Relaxed structures from a DFT study of CNH2 adsorbed on Si-terminated MnP-type RhSi(011) (axes b < a < c)

They can include metastable forms and reference structures, such as a clean host or a free molecule. Learned potentials proposed many of the starting structures, and made any amorphous part.

A slab (CH2NRh48Si48), relaxed in rev-vdW-DF2 with the first 48 atoms held:
100
Lattice="13.2151 0 0 -5.5688 11.9845 0 0 0 22.5" pbc="T T F"
Si 12.645 1.027 6
Si 5.431 1.414 6
Si 7.949 4.023 6
Si 0.735 4.41 6
Si 3.253 7.019 6
Si 9.255 7.406 6
Si -1.443 10.016 6
Si 4.559 10.403 6
Rh 10.353 0.718 6.726
Rh 1.421 2.201 6.726
Rh 5.657 3.714 6.726
Rh 9.94 5.197 6.726
Rh 0.961 6.71 6.726
Rh 5.244 8.194 6.726
Rh -3.735 9.707 6.726
Rh 0.548 11.19 6.726
Rh 3.475 0.243 6.992
Rh 7.711 1.756 6.992
Rh -1.221 3.239 6.992
Rh 3.015 4.752 6.992
Rh 7.298 6.235 6.992
Rh -1.681 7.748 6.992
Rh 2.602 9.231 6.992
Rh 6.838 10.744 6.992
Si 3.701 2.543 7.718
Si 9.702 2.93 7.718
Si -0.995 5.539 7.718
Si 5.006 5.926 7.718
Si 7.524 8.535 7.718
Si 0.31 8.922 7.718
Si 2.828 11.531 7.718
Si -4.386 11.918 7.718
Si 0.161 2.173 8.795
Si 6.162 2.559 8.795
Si 8.68 5.169 8.795
Si 1.466 5.556 8.795
Si 3.984 8.165 8.795
Si -3.23 8.552 8.795
Si -0.712 11.161 8.795
Si 5.289 11.548 8.795
Rh 6.848 0.35 9.521
Rh 11.084 1.863 9.521
Rh 2.152 3.346 9.521
Rh 6.388 4.859 9.521
Rh -2.544 6.343 9.521
Rh 1.692 7.856 9.521
Rh 5.975 9.339 9.521
Rh -3.004 10.852 9.521
Rh 4.223 1.395 9.734
Rh 8.444 2.919 9.735
Rh 3.743 5.91 9.727
Rh 8.045 7.388 9.734
Rh -0.951 8.926 9.719
Rh 3.348 10.383 9.737
Rh 7.569 11.908 9.734
Rh -0.448 4.43 9.801
Si 9.121 0.708 10.483
Si 1.933 1.071 10.479
Si 4.429 3.702 10.481
Si 10.451 4.077 10.492
Si -0.268 6.747 10.469
Si 5.748 7.074 10.482
Si 8.25 9.696 10.48
Si 1.059 10.07 10.496
Si 2.299 6.813 11.638
Si 5.619 0.453 11.667
Si 11.703 0.787 11.667
Si 0.914 3.384 11.651
Si 7.004 3.785 11.662
Si 9.435 6.441 11.66
Si 4.735 9.449 11.665
Si -2.382 9.762 11.66
Rh -1.666 7.541 12.233
Rh 3.317 0.151 12.258
Rh 7.703 1.574 12.268
Rh -1.397 3.146 12.294
Rh 2.995 4.562 12.254
Rh 7.13 6.155 12.264
Rh 2.438 9.15 12.279
Rh 6.837 10.558 12.267
Rh 0.716 1.139 12.509
Rh 5.01 2.633 12.502
Rh 9.223 4.157 12.505
Rh 0.329 5.529 12.486
Rh 4.528 7.154 12.504
Rh 8.839 8.613 12.491
Rh -0.168 10.15 12.507
Rh 4.135 11.62 12.499
Si 9.928 1.935 13.049
Si 2.721 2.316 13.045
Si 5.226 4.943 13.027
Si 6.529 8.329 13.04
Si -4.145 10.913 13.045
Si -2.012 5.337 13.078
Si 1.833 11.321 13.065
Si 0.528 7.987 13.204
C 0.794 6.443 14.189
N 1.096 5.991 15.378
H 1.199 4.989 15.552
H 1.281 6.62 16.161

A slab (CH2NRh48Si48), relaxed in rev-vdW-DF2 with the first 48 atoms held:
100
Lattice="13.2151 0 0 -5.5688 11.9845 0 0 0 22.5" pbc="T T F"
Si 12.645 1.027 6
Si 5.431 1.414 6
Si 7.949 4.023 6
Si 0.735 4.41 6
Si 3.253 7.019 6
Si 9.255 7.406 6
Si -1.443 10.016 6
Si 4.559 10.403 6
Rh 10.353 0.718 6.726
Rh 1.421 2.201 6.726
Rh 5.657 3.714 6.726
Rh 9.94 5.197 6.726
Rh 0.961 6.71 6.726
Rh 5.244 8.194 6.726
Rh -3.735 9.707 6.726
Rh 0.548 11.19 6.726
Rh 3.475 0.243 6.992
Rh 7.711 1.756 6.992
Rh -1.221 3.239 6.992
Rh 3.015 4.752 6.992
Rh 7.298 6.235 6.992
Rh -1.681 7.748 6.992
Rh 2.602 9.231 6.992
Rh 6.838 10.744 6.992
Si 3.701 2.543 7.718
Si 9.702 2.93 7.718
Si -0.995 5.539 7.718
Si 5.006 5.926 7.718
Si 7.524 8.535 7.718
Si 0.31 8.922 7.718
Si 2.828 11.531 7.718
Si -4.386 11.918 7.718
Si 0.161 2.173 8.795
Si 6.162 2.559 8.795
Si 8.68 5.169 8.795
Si 1.466 5.556 8.795
Si 3.984 8.165 8.795
Si -3.23 8.552 8.795
Si -0.712 11.161 8.795
Si 5.289 11.548 8.795
Rh 6.848 0.35 9.521
Rh 11.084 1.863 9.521
Rh 2.152 3.346 9.521
Rh 6.388 4.859 9.521
Rh -2.544 6.343 9.521
Rh 1.692 7.856 9.521
Rh 5.975 9.339 9.521
Rh -3.004 10.852 9.521
Rh 4.222 1.396 9.734
Rh 8.439 2.919 9.73
Rh -0.469 4.403 9.744
Rh 3.746 5.919 9.732
Rh 8.047 7.39 9.735
Rh -0.955 8.911 9.726
Rh 7.569 11.908 9.738
Rh 3.343 10.379 9.78
Si 9.121 0.718 10.477
Si 1.932 1.079 10.485
Si 4.428 3.707 10.478
Si 10.447 4.083 10.485
Si -0.285 6.718 10.489
Si 5.754 7.078 10.475
Si 8.25 9.7 10.487
Si 1.048 10.065 10.475
Si 2.265 6.782 11.629
Si 4.763 9.468 11.648
Si 5.615 0.459 11.657
Si 11.71 0.8 11.667
Si 0.919 3.452 11.661
Si 7.007 3.801 11.662
Si 9.441 6.464 11.67
Si -2.371 9.779 11.666
Rh 3.328 0.164 12.268
Rh 7.702 1.591 12.263
Rh -1.383 3.169 12.273
Rh 3.01 4.583 12.258
Rh 7.131 6.167 12.264
Rh -1.696 7.566 12.298
Rh 2.489 9.102 12.345
Rh 6.837 10.579 12.284
Rh 0.724 1.167 12.507
Rh 5.015 2.644 12.496
Rh 9.23 4.168 12.503
Rh 0.313 5.628 12.476
Rh 4.534 7.167 12.495
Rh 8.834 8.64 12.507
Rh -0.131 10.122 12.483
Rh 4.125 11.629 12.496
Si 9.936 1.953 13.032
Si 2.716 2.348 13.04
Si 5.233 4.953 13.036
Si 6.537 8.34 13.043
Si -4.141 10.939 13.045
Si -1.994 5.342 13.066
Si 1.815 11.366 13.054
Si 0.474 7.887 13.265
C 1.993 8.425 14.164
N 2.536 8.546 15.349
H 3.444 9.001 15.468
H 2.085 8.179 16.188

A slab (CH2NRh48Si48), relaxed in rev-vdW-DF2 with the first 48 atoms held:
100
Lattice="13.2151 0 0 -5.5688 11.9845 0 0 0 22.5" pbc="T T F"
Si 12.645 1.027 6
Si 5.431 1.414 6
Si 7.949 4.023 6
Si 0.735 4.41 6
Si 3.253 7.019 6
Si 9.255 7.406 6
Si -1.443 10.016 6
Si 4.559 10.403 6
Rh 10.353 0.718 6.726
Rh 1.421 2.201 6.726
Rh 5.657 3.714 6.726
Rh 9.94 5.197 6.726
Rh 0.961 6.71 6.726
Rh 5.244 8.194 6.726
Rh -3.735 9.707 6.726
Rh 0.548 11.19 6.726
Rh 3.475 0.243 6.992
Rh 7.711 1.756 6.992
Rh -1.221 3.239 6.992
Rh 3.015 4.752 6.992
Rh 7.298 6.235 6.992
Rh -1.681 7.748 6.992
Rh 2.602 9.231 6.992
Rh 6.838 10.744 6.992
Si 3.701 2.543 7.718
Si 9.702 2.93 7.718
Si -0.995 5.539 7.718
Si 5.006 5.926 7.718
Si 7.524 8.535 7.718
Si 0.31 8.922 7.718
Si 2.828 11.531 7.718
Si -4.386 11.918 7.718
Si 0.161 2.173 8.795
Si 6.162 2.559 8.795
Si 8.68 5.169 8.795
Si 1.466 5.556 8.795
Si 3.984 8.165 8.795
Si -3.23 8.552 8.795
Si -0.712 11.161 8.795
Si 5.289 11.548 8.795
Rh 6.848 0.35 9.521
Rh 11.084 1.863 9.521
Rh 2.152 3.346 9.521
Rh 6.388 4.859 9.521
Rh -2.544 6.343 9.521
Rh 1.692 7.856 9.521
Rh 5.975 9.339 9.521
Rh -3.004 10.852 9.521
Rh 4.223 1.398 9.733
Rh 8.436 2.916 9.731
Rh -0.475 4.389 9.736
Rh 3.746 5.914 9.732
Rh 8.046 7.386 9.739
Rh -0.949 8.91 9.74
Rh 3.354 10.392 9.74
Rh 7.571 11.903 9.728
Si 9.135 0.724 10.496
Si 1.929 1.081 10.478
Si 4.419 3.705 10.484
Si 10.453 4.065 10.477
Si -0.272 6.697 10.482
Si 5.752 7.074 10.487
Si 8.256 9.693 10.476
Si 1.059 10.076 10.475
Si 11.691 0.78 11.625
Si 6.975 3.804 11.611
Si 5.625 0.483 11.67
Si 0.91 3.455 11.655
Si 9.434 6.418 11.674
Si 2.308 6.782 11.665
Si 4.739 9.443 11.661
Si -2.381 9.771 11.667
Rh -1.392 3.127 12.25
Rh 3.315 0.164 12.259
Rh 7.699 1.619 12.34
Rh 3.003 4.575 12.268
Rh 7.132 6.152 12.277
Rh -1.699 7.548 12.269
Rh 2.437 9.151 12.262
Rh 6.835 10.563 12.253
Rh 0.707 1.158 12.492
Rh 5.005 2.649 12.519
Rh 9.207 4.113 12.472
Rh 0.306 5.627 12.498
Rh 4.534 7.158 12.505
Rh 8.835 8.619 12.49
Rh -0.152 10.162 12.493
Rh 4.15 11.633 12.482
Si 2.701 2.338 13.038
Si 0.532 7.935 13.034
Si 6.534 8.333 13.043
Si -4.152 10.93 13.032
Si 1.851 11.326 13.047
Si 5.232 4.947 13.059
Si -2 5.293 13.077
Si 10.164 1.849 13.366
C 8.558 2.439 13.999
H 6.992 3.26 15.025
N 7.958 2.924 15.082
H 8.469 3.099 15.946

A slab (CH2NRh48Si48), relaxed in rev-vdW-DF2 with the first 48 atoms held:
100
Lattice="13.2151 0 0 -5.5688 11.9845 0 0 0 22.5" pbc="T T F"
Si 12.645 1.027 6
Si 5.431 1.414 6
Si 7.949 4.023 6
Si 0.735 4.41 6
Si 3.253 7.019 6
Si 9.255 7.406 6
Si -1.443 10.016 6
Si 4.559 10.403 6
Rh 10.353 0.718 6.726
Rh 1.421 2.201 6.726
Rh 5.657 3.714 6.726
Rh 9.94 5.197 6.726
Rh 0.961 6.71 6.726
Rh 5.244 8.194 6.726
Rh -3.735 9.707 6.726
Rh 0.548 11.19 6.726
Rh 3.475 0.243 6.992
Rh 7.711 1.756 6.992
Rh -1.221 3.239 6.992
Rh 3.015 4.752 6.992
Rh 7.298 6.235 6.992
Rh -1.681 7.748 6.992
Rh 2.602 9.231 6.992
Rh 6.838 10.744 6.992
Si 3.701 2.543 7.718
Si 9.702 2.93 7.718
Si -0.995 5.539 7.718
Si 5.006 5.926 7.718
Si 7.524 8.535 7.718
Si 0.31 8.922 7.718
Si 2.828 11.531 7.718
Si -4.386 11.918 7.718
Si 0.161 2.173 8.795
Si 6.162 2.559 8.795
Si 8.68 5.169 8.795
Si 1.466 5.556 8.795
Si 3.984 8.165 8.795
Si -3.23 8.552 8.795
Si -0.712 11.161 8.795
Si 5.289 11.548 8.795
Rh 6.848 0.35 9.521
Rh 11.084 1.863 9.521
Rh 2.152 3.346 9.521
Rh 6.388 4.859 9.521
Rh -2.544 6.343 9.521
Rh 1.692 7.856 9.521
Rh 5.975 9.339 9.521
Rh -3.004 10.852 9.521
Rh 4.225 1.393 9.736
Rh 8.448 2.922 9.734
Rh -0.475 4.395 9.743
Rh 3.75 5.923 9.742
Rh 8.043 7.389 9.73
Rh -0.944 8.919 9.743
Rh 3.353 10.401 9.762
Rh 7.566 11.887 9.797
Si 9.134 0.718 10.474
Si 1.947 1.086 10.488
Si 4.431 3.705 10.482
Si 10.452 4.089 10.495
Si -0.27 6.71 10.49
Si 5.763 7.066 10.471
Si 8.271 9.682 10.476
Si 1.062 10.065 10.512
Si 11.738 0.867 11.626
Si 4.729 9.442 11.603
Si 5.642 0.464 11.667
Si 0.932 3.487 11.667
Si 7.028 3.781 11.659
Si 9.448 6.501 11.665
Si 2.307 6.813 11.664
Si -2.38 9.818 11.668
Rh 3.34 0.189 12.296
Rh 7.766 1.561 12.257
Rh -1.367 3.19 12.308
Rh 3.03 4.595 12.275
Rh 7.157 6.155 12.263
Rh -1.686 7.614 12.287
Rh 2.46 9.171 12.328
Rh 0.732 1.183 12.502
Rh 5.039 2.639 12.501
Rh 9.245 4.186 12.513
Rh 0.317 5.66 12.513
Rh 4.547 7.161 12.492
Rh 8.797 8.693 12.534
Rh -0.146 10.171 12.535
Rh 6.722 10.645 12.539
Rh 4.19 11.613 12.747
Si 2.728 2.369 13.04
Si 5.261 4.941 13.037
Si 6.534 8.284 13.032
Si 9.954 2 13.069
Si -1.983 5.378 13.051
Si 0.552 7.954 13.072
Si -4.119 10.976 13.08
Si 1.846 11.336 13.101
C 5.502 10.967 14.046
N 5.58 10.823 15.347
H 6.441 10.508 15.799
H 4.786 11.043 15.95

A slab (CH2NRh48Si48), relaxed in rev-vdW-DF2 with the first 48 atoms held:
100
Lattice="13.2151 0 0 -5.5688 11.9845 0 0 0 22.5" pbc="T T F"
Si 12.645 1.027 6
Si 5.431 1.414 6
Si 7.949 4.023 6
Si 0.735 4.41 6
Si 3.253 7.019 6
Si 9.255 7.406 6
Si -1.443 10.016 6
Si 4.559 10.403 6
Rh 10.353 0.718 6.726
Rh 1.421 2.201 6.726
Rh 5.657 3.714 6.726
Rh 9.94 5.197 6.726
Rh 0.961 6.71 6.726
Rh 5.244 8.194 6.726
Rh -3.735 9.707 6.726
Rh 0.548 11.19 6.726
Rh 3.475 0.243 6.992
Rh 7.711 1.756 6.992
Rh -1.221 3.239 6.992
Rh 3.015 4.752 6.992
Rh 7.298 6.235 6.992
Rh -1.681 7.748 6.992
Rh 2.602 9.231 6.992
Rh 6.838 10.744 6.992
Si 3.701 2.543 7.718
Si 9.702 2.93 7.718
Si -0.995 5.539 7.718
Si 5.006 5.926 7.718
Si 7.524 8.535 7.718
Si 0.31 8.922 7.718
Si 2.828 11.531 7.718
Si -4.386 11.918 7.718
Si 0.161 2.173 8.795
Si 6.162 2.559 8.795
Si 8.68 5.169 8.795
Si 1.466 5.556 8.795
Si 3.984 8.165 8.795
Si -3.23 8.552 8.795
Si -0.712 11.161 8.795
Si 5.289 11.548 8.795
Rh 6.848 0.35 9.521
Rh 11.084 1.863 9.521
Rh 2.152 3.346 9.521
Rh 6.388 4.859 9.521
Rh -2.544 6.343 9.521
Rh 1.692 7.856 9.521
Rh 5.975 9.339 9.521
Rh -3.004 10.852 9.521
Rh 4.235 1.404 9.749
Rh 8.441 2.924 9.729
Rh -0.472 4.392 9.737
Rh 3.743 5.926 9.731
Rh 8.044 7.387 9.747
Rh -0.949 8.911 9.734
Rh 3.35 10.384 9.734
Rh 7.576 11.913 9.742
Si 4.429 3.731 10.427
Si 9.121 0.712 10.476
Si 1.936 1.076 10.495
Si 10.447 4.079 10.485
Si -0.268 6.698 10.48
Si 5.77 7.062 10.479
Si 8.254 9.699 10.488
Si 1.06 10.063 10.481
Si 2.313 6.769 11.639
Si 5.601 0.423 11.665
Si 11.7 0.796 11.661
Si 0.937 3.439 11.674
Si 6.969 3.819 11.678
Si 9.442 6.459 11.668
Si 4.751 9.466 11.663
Si -2.385 9.779 11.668
Rh 7.682 1.588 12.243
Rh 3.047 4.541 12.247
Rh 3.3 0.146 12.295
Rh -1.378 3.163 12.272
Rh 7.151 6.152 12.313
Rh -1.674 7.566 12.27
Rh 2.454 9.144 12.263
Rh 6.838 10.576 12.276
Rh 4.972 2.609 12.42
Rh 0.709 1.164 12.52
Rh 9.226 4.168 12.502
Rh 0.331 5.619 12.5
Rh 4.534 7.143 12.46
Rh 8.834 8.628 12.505
Rh -0.15 10.137 12.507
Rh 4.131 11.637 12.5
Si 9.92 1.956 13.025
Si -1.98 5.335 13.042
Si 0.56 7.925 13.039
Si 1.842 11.324 13.04
Si 6.522 8.343 13.054
Si -4.147 10.921 13.074
Si 2.685 2.281 13.168
Si 5.332 5.038 13.313
C 4.129 3.831 13.909
N 3.292 3.113 14.883
H 2.632 3.729 15.378
H 3.816 2.533 15.554
